Relaxed crystal structures

ZrHg3 (Pm-3m), relaxed in PBEsol:
{"group": "Pm-3m", "cell": {"a": 4.361}, "sites": [["Zr", "1a", 0, 0, 0], ["Hg", "3c", 0, 0.5, 0.5]]}

SrBi3 (Pm-3m), relaxed in r2SCAN:
{"group": "Pm-3m", "cell": {"a": 5.053}, "sites": [["Sr", "1a", 0, 0, 0], ["Bi", "3c", 0, 0.5, 0.5]]}

La3In (Pm-3m), relaxed in r2SCAN:
{"group": "Pm-3m", "cell": {"a": 5.082}, "sites": [["La", "3c", 0, 0.5, 0.5], ["In", "1a", 0, 0, 0]]}

HoAl3 (Pm-3m), relaxed in r2SCAN:
{"group": "Pm-3m", "cell": {"a": 4.217}, "sites": [["Ho", "1a", 0, 0, 0], ["Al", "3c", 0, 0.5, 0.5]]}

TmIn3 (Pm-3m), relaxed in r2SCAN:
{"group": "Pm-3m", "cell": {"a": 4.575}, "sites": [["Tm", "1a", 0, 0, 0], ["In", "3c", 0, 0.5, 0.5]]}

SmTl3 (Pm-3m), relaxed in r2SCAN:
{"group": "Pm-3m", "cell": {"a": 4.765}, "sites": [["Sm", "1a", 0, 0, 0], ["Tl", "3c", 0, 0.5, 0.5]]}

Hg3Tl (Pm-3m), relaxed in r2SCAN:
{"group": "Pm-3m", "cell": {"a": 4.78}, "sites": [["Hg", "3c", 0, 0.5, 0.5], ["Tl", "1a", 0, 0, 0]]}

Hg3In (Pm-3m), relaxed in r2SCAN:
{"group": "Pm-3m", "cell": {"a": 4.691}, "sites": [["In", "1a", 0, 0, 0], ["Hg", "3c", 0, 0.5, 0.5]]}

ScTl3 (Pm-3m), relaxed in r2SCAN:
{"group": "Pm-3m", "cell": {"a": 4.635}, "sites": [["Sc", "1a", 0, 0, 0], ["Tl", "3c", 0, 0.5, 0.5]]}
